Relaxed structures: Fm-3m Au(111) on Fm-3m PbF2(111)

9 cells of Au(111) on 4 of PbF2(111), with [01-1] along [10-1]; the film is strained by −4.4% and −4.4% in the plane and +5.9% along its normal. The learned potential PET-MAD placed the film on the substrate, for up to three pairs of terminations. DFT then relaxed up to 6 Å on each side of the interface, with the rest of the substrate held and the rest of the film rigid, and the same atoms of each slab alone.

The interface (Au45F48Pb24), relaxed in r2SCAN+rVV10:
117
Lattice="8.335 0 0 -4.1675 7.2183 0 0 0 44.8" pbc="T T F"
F -0.001 0.006 6.731
F 4.166 0.006 6.731
F -2.085 3.616 6.731
F 2.083 3.616 6.731
Pb 2.077 1.208 7.393
Pb 6.245 1.208 7.393
Pb -0.007 4.817 7.393
Pb 4.161 4.817 7.393
F -0.001 2.412 8.32
F 4.167 2.412 8.32
F -2.085 6.021 8.32
F 2.083 6.021 8.32
F 2.085 1.206 9.855
F 6.253 1.206 9.855
F 0.001 4.815 9.855
F 4.169 4.815 9.855
Pb -0.003 2.409 10.78
Pb 4.164 2.409 10.78
Pb -2.087 6.019 10.78
Pb 2.08 6.019 10.78
F 0 0 11.65
F 4.168 0 11.65
F -2.084 3.609 11.65
F 2.084 3.609 11.65
F 0 2.406 13.352
F 4.168 2.406 13.352
F -2.084 6.015 13.352
F 2.084 6.015 13.352
Pb 0 0 14.203
Pb 4.168 0 14.203
Pb -2.084 3.609 14.203
Pb 2.084 3.609 14.203
F 2.084 1.203 15.053
F 6.251 1.203 15.053
F 0 4.812 15.053
F 4.168 4.812 15.053
F 0 0 16.755
F 4.168 0 16.755
F -2.084 3.609 16.755
F 2.084 3.609 16.755
Pb 2.084 1.203 17.605
Pb 6.251 1.203 17.605
Pb 0 4.812 17.605
Pb 4.168 4.812 17.605
F 0 2.406 18.456
F 4.168 2.406 18.456
F -2.084 6.015 18.456
F 2.084 6.015 18.456
F 2.084 1.203 20.157
F 6.251 1.203 20.157
F 0 4.812 20.157
F 4.168 4.812 20.157
Pb -0.001 2.407 21.022
Pb 4.167 2.404 21.028
Pb -2.083 6.017 21.028
Pb 2.083 6.016 21.029
F 0.001 0.003 21.938
F -2.083 3.61 21.941
F 2.081 3.607 21.938
F -0.001 7.217 21.948
F -0.004 2.405 23.495
F 4.167 2.415 23.494
F -2.094 6.009 23.495
F 2.091 6.011 23.494
Pb 0 0.003 24.398
Pb -2.081 3.606 24.4
Pb 2.079 3.606 24.396
Pb -0.001 7.216 24.417
F 2.083 1.204 24.985
F 6.248 1.201 24.991
F 0 4.811 24.981
F 4.163 4.811 25.05
Au -0.054 2.38 27.742
Au 2.725 2.38 27.719
Au 5.503 2.38 27.729
Au -1.443 4.784 27.729
Au 1.335 4.785 27.728
Au 4.114 4.785 27.711
Au -2.832 7.191 27.722
Au -0.053 7.191 27.737
Au 2.725 7.192 27.731
Au 0.016 0.74 30.269
Au 2.793 0.74 30.271
Au 5.572 0.74 30.274
Au -1.375 3.147 30.271
Au 1.405 3.145 30.268
Au 4.181 3.148 30.256
Au -2.765 5.552 30.258
Au 0.016 5.551 30.273
Au 2.796 5.551 30.256
Au 1.52 1.48 32.776
Au 4.298 1.48 32.776
Au 7.077 1.48 32.776
Au 0.131 3.886 32.776
Au 2.909 3.886 32.776
Au 5.688 3.886 32.776
Au -1.258 6.292 32.776
Au 1.52 6.292 32.776
Au 4.298 6.292 32.776
Au 0.136 2.279 35.305
Au 2.914 2.279 35.305
Au 5.693 2.279 35.305
Au -1.253 4.685 35.305
Au 1.525 4.685 35.305
Au 4.303 4.685 35.305
Au -2.642 7.091 35.305
Au 0.136 7.091 35.305
Au 2.914 7.091 35.305
Au 0.136 0.677 37.897
Au 2.914 0.677 37.897
Au 5.692 0.677 37.897
Au -1.253 3.083 37.897
Au 1.525 3.083 37.897
Au 4.303 3.083 37.897
Au -2.643 5.489 37.897
Au 0.136 5.489 37.897
Au 2.914 5.489 37.897

The strained slab of Fm-3m Au(111) alone (Au45), relaxed in r2SCAN+rVV10:
45
Lattice="8.335 0 0 -4.1675 7.2183 0 0 0 24" pbc="T T F"
Au -0.062 2.377 6.974
Au 2.717 2.377 6.973
Au 5.495 2.377 6.973
Au -1.451 4.783 6.974
Au 1.327 4.783 6.975
Au 4.106 4.783 6.973
Au -2.84 7.189 6.973
Au -0.062 7.189 6.974
Au 2.716 7.189 6.974
Au -0.049 0.773 9.505
Au 2.73 0.773 9.505
Au 5.508 0.773 9.505
Au -1.438 3.179 9.505
Au 1.341 3.179 9.505
Au 4.119 3.179 9.505
Au -2.827 5.585 9.504
Au -0.049 5.585 9.506
Au 2.73 5.585 9.505
Au 1.383 1.562 12.008
Au 4.161 1.562 12.008
Au 6.94 1.562 12.008
Au -0.006 3.968 12.008
Au 2.772 3.968 12.008
Au 5.551 3.968 12.008
Au -1.395 6.374 12.008
Au 1.383 6.374 12.008
Au 4.161 6.374 12.008
Au -0.001 2.361 14.537
Au 2.777 2.361 14.537
Au 5.556 2.361 14.537
Au -1.39 4.767 14.537
Au 1.388 4.767 14.537
Au 4.167 4.767 14.537
Au -2.779 7.173 14.537
Au -0.001 7.173 14.537
Au 2.777 7.173 14.537
Au -0.001 0.758 17.129
Au 2.777 0.758 17.129
Au 5.555 0.758 17.129
Au -1.39 3.164 17.129
Au 1.388 3.164 17.129
Au 4.166 3.164 17.129
Au -2.78 5.571 17.129
Au -0.001 5.571 17.129
Au 2.777 5.571 17.129
